Relaxed surfaces of NaAu2Tl (Pmma)

Miller indices refer to the conventional cell with roughly a = 5.7 Å, b = 4.4 Å, c = 7.3 Å. A slab's termination, or an adsorbate's site, needn't be the most stable one. Unless it was free, the lattice is the bulk crystal's, which may come from another functional.

A (001) slab (8 Au, 4 Na and 4 Tl atoms), relaxed in r2SCAN:
16
Lattice="4.3248 0 0 0 5.6848 0 0 0 28.3012" pbc="T T F"
Tl 2.162 4.264 7.377
Na 0 1.421 8.428
Au 0 4.264 9.263
Au 2.162 0.019 10.321
Au 2.162 2.823 10.321
Au 0 1.421 11.491
Na 0 4.264 12.355
Tl 2.162 1.421 13.363
Tl 2.162 4.264 14.938
Na 0 1.421 15.946
Au 0 4.264 16.81
Au 2.162 2.861 17.98
Au 2.162 5.666 17.98
Au 0 1.421 19.038
Na 0 4.264 19.873
Tl 2.162 1.421 20.925
